Relaxed structures from a DFT study of one Ir atom on free-standing pristine graphene, at 2% biaxial tension

They can include metastable forms and reference structures, such as a clean host or a free molecule. Learned potentials proposed many of the starting structures, and made any amorphous part.

A slab (C72Ir, net moment 3 μB), relaxed in r2SCAN+rVV10:
73
Lattice="15.0231 0 0 -7.5115 13.0104 0 0 0 14" pbc="T T F"
C 3.749 5.063 5.946
C 6.252 5.059 5.949
C 2.496 5.787 5.946
C 4.999 5.783 5.945
C 2.494 7.229 5.945
C 4.998 7.228 5.944
C 7.503 7.226 5.949
C 6.25 7.95 5.945
C 1.241 7.952 5.949
C 3.747 7.951 5.944
C 3.745 9.396 5.945
C 6.248 9.392 5.946
C 2.492 10.12 5.949
C 4.995 10.115 5.946
C 3.758 0.727 5.991
C 6.254 0.723 5.961
C 8.752 0.723 5.957
C 11.25 0.72 5.968
C 13.733 0.709 6.026
C 5.006 1.448 5.967
C 7.504 1.446 5.957
C 10.001 1.446 5.962
C 12.498 1.442 5.992
C 2.523 1.46 6.025
C -0.012 2.923 6.026
C 2.504 2.894 5.975
C 5.002 2.893 5.959
C 7.504 2.892 5.956
C 10.005 2.889 5.964
C 12.505 2.894 5.987
C -1.264 3.626 5.991
C 1.24 3.624 5.976
C 3.751 3.618 5.954
C 6.253 3.616 5.954
C 8.755 3.613 5.958
C 11.26 3.613 5.97
C -1.263 5.068 5.967
C 1.243 5.066 5.954
C 8.754 5.059 5.956
C 11.259 5.061 5.963
C -2.516 5.786 5.961
C -0.01 5.787 5.959
C 7.504 5.781 5.951
C 10.007 5.782 5.958
C -2.514 7.23 5.957
C -0.009 7.232 5.954
C 10.007 7.226 5.956
C -3.765 7.949 5.957
C 8.754 7.947 5.954
C -1.262 7.953 5.956
C -3.763 9.393 5.961
C -1.263 9.397 5.957
C 1.24 9.398 5.951
C 8.754 9.392 5.958
C -5.016 10.111 5.967
C -2.514 10.117 5.963
C -0.01 10.119 5.955
C 7.501 10.113 5.953
C -5.014 11.553 5.991
C -2.516 11.566 5.97
C -0.011 11.566 5.958
C 2.491 11.563 5.954
C 4.993 11.561 5.953
C 7.504 11.554 5.975
C -6.267 12.255 6.026
C -3.761 12.285 5.986
C -1.261 12.289 5.963
C 1.24 12.287 5.956
C 3.742 12.285 5.959
C 6.24 12.284 5.975
C 1.258 0.714 6.137
C -0.025 1.455 6.138
Ir 0.608 1.068 8.056

A slab (C72Ir, net moment 3 μB), relaxed in r2SCAN+rVV10:
73
Lattice="15.0231 0 0 -7.5115 13.0104 0 0 0 14" pbc="T T F"
C 2.503 2.896 5.942
C 5.006 2.892 5.946
C 1.25 3.62 5.943
C 3.753 3.616 5.941
C 6.258 3.614 5.948
C 1.248 5.062 5.942
C 3.752 5.061 5.94
C 6.258 5.059 5.947
C -0.005 5.785 5.947
C 2.501 5.783 5.94
C 5.004 5.783 5.942
C -0.006 7.231 5.949
C 2.499 7.229 5.942
C 5.003 7.225 5.944
C 3.749 7.948 5.944
C 1.246 7.953 5.947
C 1.258 0.728 5.976
C 3.756 0.726 5.957
C 6.258 0.725 5.954
C 8.759 0.723 5.961
C 11.259 0.727 5.985
C 13.765 0.756 6.025
C 5.008 1.449 5.951
C 7.509 1.446 5.955
C 10.014 1.446 5.968
C -0.005 1.457 5.974
C 2.506 1.451 5.952
C 12.513 1.459 5.99
C -0.003 2.899 5.952
C 7.508 2.892 5.953
C 10.013 2.894 5.962
C 12.514 2.901 5.966
C -1.256 3.62 5.957
C 8.761 3.615 5.956
C 11.261 3.619 5.96
C -1.255 5.065 5.952
C 8.761 5.059 5.955
C 11.263 5.063 5.957
C -2.508 5.786 5.956
C 7.508 5.78 5.953
C 10.013 5.782 5.957
C -2.509 7.23 5.958
C 7.508 7.224 5.959
C 10.014 7.226 5.963
C 6.256 7.946 5.954
C 8.762 7.944 5.969
C -3.76 7.95 5.965
C -1.256 7.952 5.955
C -3.762 9.399 5.973
C -1.256 9.398 5.957
C 1.245 9.395 5.952
C 3.747 9.394 5.953
C 6.258 9.387 5.977
C 8.763 9.386 5.995
C -5.007 10.118 5.991
C -2.506 10.122 5.964
C -0.006 10.12 5.955
C 2.496 10.118 5.957
C 4.994 10.117 5.975
C 7.51 10.088 6.03
C -5 11.57 5.995
C -2.503 11.566 5.961
C -0.006 11.566 5.956
C 2.492 11.564 5.966
C 4.975 11.552 6.026
C -6.234 12.303 6.03
C -3.752 12.291 5.968
C -1.253 12.289 5.956
C 1.244 12.289 5.959
C 3.74 12.285 5.99
C 7.523 11.557 6.145
C 6.24 12.298 6.139
Ir 6.872 11.934 8.06

A slab (C72Ir, net moment 3 μB), relaxed in r2SCAN+rVV10:
73
Lattice="15.0231 0 0 -7.5115 13.0104 0 0 0 14" pbc="T T F"
C 7.509 2.891 5.95
C 10.012 2.896 5.945
C 8.762 3.615 5.945
C 11.265 3.62 5.945
C 8.763 5.06 5.944
C 11.267 5.061 5.945
C -2.503 5.785 5.95
C 7.51 5.782 5.945
C 10.014 5.783 5.944
C 7.512 7.224 5.946
C 10.015 7.228 5.945
C 8.766 7.948 5.946
C 1.256 0.726 5.987
C 3.756 0.722 5.965
C 6.256 0.724 5.957
C 8.758 0.726 5.958
C 11.257 0.727 5.973
C 13.773 0.756 6.025
C 2.501 1.445 5.971
C 5.006 1.446 5.959
C 7.507 1.449 5.954
C 0.002 1.459 5.991
C 10.009 1.45 5.952
C 12.52 1.457 5.973
C 0.001 2.9 5.967
C 2.502 2.893 5.965
C 5.006 2.892 5.957
C 12.518 2.898 5.953
C -1.253 3.62 5.958
C 1.253 3.619 5.962
C 3.753 3.614 5.959
C 6.256 3.614 5.952
C -1.253 5.064 5.954
C 1.252 5.062 5.959
C 3.754 5.058 5.958
C 6.257 5.058 5.95
C 0 5.786 5.957
C 2.502 5.781 5.959
C 5.007 5.779 5.955
C -2.502 7.23 5.952
C 0 7.229 5.959
C 2.501 7.225 5.962
C 5.007 7.224 5.959
C 1.252 7.95 5.964
C 3.753 7.943 5.967
C 6.259 7.945 5.953
C -3.755 7.952 5.95
C -1.252 7.952 5.957
C -3.753 9.395 5.955
C -1.252 9.398 5.959
C 1.253 9.398 5.971
C 3.752 9.385 5.991
C 6.257 9.386 5.974
C 8.768 9.393 5.953
C -5.005 10.118 5.959
C -2.503 10.12 5.957
C -0.002 10.122 5.965
C 2.498 10.118 5.987
C 5.004 10.087 6.026
C 7.52 10.116 5.974
C -5.001 11.563 5.968
C -2.503 11.565 5.959
C -0.005 11.565 5.962
C 2.491 11.569 5.992
C 7.539 11.551 6.024
C -6.249 12.285 5.991
C -3.752 12.289 5.962
C -1.255 12.289 5.958
C 1.243 12.291 5.967
C 3.726 12.303 6.026
C 4.991 11.556 6.139
C 6.274 12.297 6.137
Ir 5.629 11.94 8.056

A slab (C72Ir, net moment 1 μB), relaxed in r2SCAN+rVV10:
73
Lattice="15.0231 0 0 -7.5115 13.0104 0 0 0 14" pbc="T T F"
C 2.514 2.91 5.945
C 5.017 2.906 5.949
C 1.261 3.633 5.945
C 3.764 3.629 5.945
C 1.259 5.075 5.945
C 3.763 5.075 5.943
C 6.268 5.073 5.949
C 0.006 5.799 5.949
C 2.511 5.797 5.943
C 5.015 5.796 5.945
C 2.51 7.242 5.945
C 5.013 7.238 5.945
C 1.257 7.966 5.949
C 3.76 7.962 5.945
C 1.269 0.742 5.973
C 3.767 0.74 5.958
C 6.269 0.738 5.956
C 8.77 0.736 5.963
C 11.27 0.74 5.986
C 13.776 0.77 6.025
C 0.006 1.471 5.973
C 2.516 1.464 5.953
C 5.018 1.463 5.954
C 7.52 1.46 5.958
C 10.025 1.459 5.97
C 12.524 1.472 5.99
C 0.008 2.912 5.952
C 7.519 2.906 5.955
C 10.023 2.908 5.963
C 12.525 2.914 5.966
C -1.245 3.634 5.958
C 6.269 3.627 5.95
C 8.772 3.628 5.958
C 11.272 3.632 5.961
C -1.245 5.079 5.953
C 8.771 5.072 5.956
C 11.274 5.076 5.957
C -2.498 5.8 5.956
C 7.519 5.793 5.954
C 10.023 5.795 5.957
C -2.498 7.243 5.958
C 0.005 7.244 5.95
C 7.519 7.238 5.958
C 10.025 7.239 5.961
C -3.75 7.964 5.963
C -1.245 7.966 5.956
C 6.266 7.959 5.953
C 8.772 7.958 5.967
C -3.751 9.413 5.97
C -1.246 9.412 5.958
C 1.256 9.409 5.954
C 3.758 9.408 5.953
C 6.269 9.401 5.974
C 8.773 9.399 5.99
C -4.996 10.131 5.986
C -2.496 10.136 5.963
C 0.005 10.133 5.956
C 2.507 10.132 5.958
C 5.005 10.13 5.974
C 7.521 10.102 6.025
C -4.989 11.583 5.99
C -2.492 11.579 5.961
C 0.005 11.579 5.957
C 2.503 11.577 5.966
C 4.986 11.565 6.025
C -6.224 12.317 6.025
C -3.741 12.305 5.967
C -1.243 12.303 5.957
C 1.255 12.303 5.961
C 3.751 12.299 5.99
C 7.534 11.57 6.138
C 6.251 12.311 6.138
Ir 6.897 11.951 8.057

A slab (C72Ir, net moment 1 μB), relaxed in r2SCAN+rVV10:
73
Lattice="15.0231 0 0 -7.5115 13.0104 0 0 0 14" pbc="T T F"
C 6.259 0.713 5.944
C 8.762 0.712 5.944
C 5.011 1.435 5.944
C 7.51 1.436 5.942
C 10.009 1.435 5.944
C 5.011 2.882 5.944
C 7.51 2.881 5.942
C 10.009 2.882 5.944
C 6.259 3.605 5.943
C 8.761 3.605 5.943
C 6.259 5.052 5.948
C 8.762 5.052 5.948
C 7.51 5.775 5.949
C -0.001 11.552 5.95
C -1.253 12.276 5.948
C 1.25 12.276 5.948
C 1.278 0.695 6.025
C 3.76 0.71 5.952
C 11.26 0.71 5.952
C 13.743 0.695 6.025
C 2.51 1.429 5.973
C 12.509 1.429 5.973
C 2.511 2.888 5.973
C 12.51 2.888 5.973
C -1.28 3.622 6.024
C 1.277 3.623 6.025
C 3.76 3.607 5.952
C 11.26 3.607 5.952
C -1.262 5.058 5.99
C 1.26 5.058 5.99
C 3.759 5.053 5.957
C 11.262 5.052 5.957
C -2.511 5.778 5.966
C -0.002 5.778 5.986
C 2.509 5.778 5.966
C 5.01 5.775 5.953
C 10.01 5.774 5.952
C -2.507 7.222 5.96
C -0.001 7.215 5.969
C 2.505 7.222 5.96
C 5.008 7.22 5.955
C 7.511 7.219 5.955
C 10.013 7.22 5.955
C -3.759 7.943 5.956
C -1.256 7.941 5.963
C 1.252 7.941 5.962
C 3.756 7.943 5.956
C 6.258 7.942 5.957
C 8.762 7.942 5.957
C -3.756 9.385 5.956
C -1.253 9.385 5.957
C 1.251 9.385 5.957
C 3.753 9.385 5.956
C 6.257 9.386 5.962
C 8.764 9.387 5.962
C -5.007 10.106 5.96
C -2.504 10.108 5.955
C -0.002 10.109 5.955
C 2.501 10.107 5.955
C 5.004 10.106 5.96
C 7.51 10.112 5.969
C -5.003 11.549 5.966
C 5 11.549 5.966
C 7.51 11.55 5.986
C -2.501 11.553 5.953
C 2.499 11.553 5.953
C -6.252 12.269 5.99
C -3.753 12.275 5.957
C 3.75 12.275 5.957
C 6.249 12.27 5.989
C -0.002 1.418 6.14
C -0.001 2.9 6.14
Ir -0.001 2.158 8.058

A slab (C72Ir, net moment 3 μB), relaxed in r2SCAN+rVV10:
73
Lattice="15.0231 0 0 -7.5115 13.0104 0 0 0 14" pbc="T T F"
C 13.312 0.685 6.05
C 5.8 12.322 6.053
C 12.36 1.465 6.813
C 4.848 11.543 6.815
C 11.139 0.733 7.045
C 3.626 12.277 7.045
C 12.497 2.877 7.173
C 4.984 10.132 7.18
C 9.946 1.458 7.271
C 9.991 2.905 7.311
C 11.257 3.611 7.305
C 3.745 9.399 7.312
C 2.479 10.105 7.314
C 2.434 11.552 7.273
C 6.277 0.726 7.448
C 8.723 0.726 7.363
C 7.503 1.46 7.415
C 7.514 2.911 7.413
C -1.244 3.549 7.352
C 6.274 3.641 7.438
C 8.757 3.637 7.383
C -1.24 5.004 7.394
C 1.27 5.034 7.446
C 3.781 5.077 7.446
C 6.274 5.09 7.43
C 8.767 5.085 7.411
C 11.271 5.053 7.385
C -2.49 5.75 7.39
C 0.012 5.743 7.432
C 2.518 5.775 7.438
C 5.027 5.812 7.425
C 7.521 5.819 7.429
C 10.022 5.791 7.414
C -2.484 7.199 7.42
C 0.01 7.192 7.426
C 2.511 7.219 7.417
C 10.03 7.236 7.436
C 5.022 7.261 7.396
C 7.524 7.267 7.436
C -3.731 7.934 7.443
C -1.238 7.92 7.427
C 1.255 7.926 7.412
C 3.759 7.957 7.391
C 6.271 8.007 7.401
C 8.781 7.976 7.449
C -1.237 9.37 7.436
C 1.246 9.374 7.385
C 6.268 9.461 7.36
C 0.002 10.1 7.413
C -0.008 11.551 7.415
C -1.235 12.285 7.448
C 1.211 12.285 7.363
C 3.833 0.726 7.525
C 5.051 1.458 7.476
C 0.036 2.822 7.522
C 2.555 2.901 7.523
C 5.038 2.911 7.466
C 1.284 3.587 7.497
C 3.791 3.634 7.477
C -3.72 9.377 7.476
C 8.796 9.424 7.5
C -4.957 10.111 7.523
C -2.474 10.1 7.464
C 7.547 10.188 7.528
C -2.46 11.553 7.476
C -3.679 12.285 7.525
C 2.606 1.459 7.575
C -4.905 11.552 7.576
C 1.407 0.733 7.708
C -6.105 12.278 7.709
C 0.163 1.404 7.776
C 7.675 11.608 7.777
Ir 13.794 0.001 7.95

A slab (C72Ir, net moment 3 μB), relaxed in r2SCAN+rVV10:
73
Lattice="15.0231 0 0 -7.5115 13.0104 0 0 0 14" pbc="T T F"
Ir 14.836 0 6.126
C 13.043 0.687 6.143
C 5.531 12.323 6.142
C 12.271 1.486 6.964
C 4.759 11.524 6.962
C 11.107 0.73 7.343
C 0.272 1.468 7.322
C 12.474 2.892 7.307
C 4.962 10.119 7.306
C 7.784 11.543 7.321
C 3.595 12.28 7.342
C -1.248 3.565 7.401
C 6.263 9.445 7.4
C 0.059 2.868 7.465
C 11.255 3.617 7.545
C 3.743 9.394 7.546
C 7.57 10.143 7.463
C 1.442 0.749 7.648
C 9.936 1.46 7.638
C 9.988 2.905 7.636
C -1.238 5.01 7.566
C 11.274 5.056 7.635
C -2.487 5.752 7.626
C 5.024 7.259 7.627
C 7.528 7.264 7.65
C 3.763 7.954 7.637
C 6.273 8 7.565
C 2.476 10.105 7.637
C 2.425 11.55 7.638
C -6.069 12.262 7.647
C 1.296 3.606 7.67
C 8.761 3.637 7.726
C 1.279 5.048 7.686
C 3.79 5.082 7.738
C 6.279 5.09 7.732
C 8.769 5.085 7.711
C 0.016 5.747 7.652
C 2.527 5.782 7.713
C 5.033 5.812 7.705
C 7.526 5.817 7.703
C 10.027 5.789 7.693
C -2.479 7.198 7.704
C 0.014 7.194 7.705
C 2.516 7.221 7.695
C 10.039 7.229 7.711
C -3.722 7.929 7.736
C -1.233 7.921 7.732
C 1.258 7.925 7.712
C 8.791 7.963 7.682
C 1.249 9.373 7.727
C 8.807 9.405 7.667
C 8.724 0.727 7.782
C 2.646 1.473 7.78
C 7.51 1.463 7.834
C 2.571 2.909 7.754
C 5.047 2.916 7.824
C 7.519 2.913 7.793
C 3.805 3.641 7.785
C 6.282 3.645 7.792
C -3.707 9.37 7.783
C -1.229 9.365 7.792
C -4.94 10.102 7.752
C -2.464 10.095 7.823
C 0.007 10.098 7.793
C -4.866 11.538 7.778
C -0.002 11.548 7.834
C 1.212 12.284 7.782
C 3.856 0.729 7.853
C 6.289 0.726 7.874
C 5.068 1.463 7.867
C -2.444 11.548 7.866
C -3.656 12.281 7.853
C -1.223 12.284 7.874

A slab (C72Ir, net moment 3 μB), relaxed in r2SCAN+rVV10:
73
Lattice="15.0231 0 0 -7.5115 13.0104 0 0 0 14" pbc="T T F"
Ir -6.278 13.004 5.943
C 1.251 0.731 7.862
C -6.261 12.26 7.861
C 3.763 0.72 8.026
C 13.762 0.719 8.027
C 5.012 1.439 8.047
C 12.512 1.439 8.048
C -0.028 1.453 7.975
C 2.53 1.454 7.976
C -0.01 2.89 8.009
C 2.512 2.89 8.011
C 5.011 2.884 8.042
C 12.514 2.884 8.042
C -1.259 3.61 8.033
C 1.25 3.609 8.014
C 3.761 3.61 8.034
C 6.262 3.607 8.046
C 8.762 3.607 8.049
C 11.262 3.606 8.046
C 1.251 5.047 8.03
C -1.255 5.054 8.039
C 3.757 5.054 8.039
C 6.26 5.052 8.044
C 8.763 5.051 8.044
C 11.265 5.052 8.044
C -2.506 5.774 8.042
C -0.003 5.773 8.036
C 2.504 5.773 8.037
C 5.008 5.774 8.042
C 7.51 5.774 8.042
C 10.014 5.774 8.042
C -2.504 7.217 8.042
C -0.001 7.217 8.042
C 2.503 7.217 8.042
C 5.005 7.217 8.042
C 7.509 7.218 8.036
C 10.017 7.218 8.036
C -3.755 7.937 8.038
C -1.252 7.939 8.043
C 1.25 7.941 8.044
C 3.753 7.939 8.043
C 6.256 7.937 8.038
C 8.762 7.944 8.029
C -3.751 9.381 8.033
C -1.249 9.385 8.046
C 1.251 9.384 8.049
C 3.751 9.385 8.045
C 6.252 9.381 8.032
C 8.762 9.382 8.013
C -5 10.101 8.009
C -2.501 10.107 8.041
C 5.002 10.107 8.041
C 7.501 10.101 8.008
C -4.982 11.537 7.975
C 7.484 11.537 7.973
C -2.499 11.552 8.047
C 5.001 11.552 8.047
C -3.749 12.271 8.026
C 6.25 12.271 8.026
C 6.263 0.714 8.055
C 8.762 0.713 8.057
C 11.261 0.714 8.055
C 7.511 1.437 8.055
C 10.013 1.437 8.055
C 7.511 2.884 8.051
C 10.014 2.884 8.051
C -0.001 10.108 8.05
C 2.502 10.107 8.05
C 0 11.555 8.055
C 2.502 11.554 8.055
C -1.248 12.277 8.055
C 1.251 12.279 8.056
C 3.749 12.277 8.055
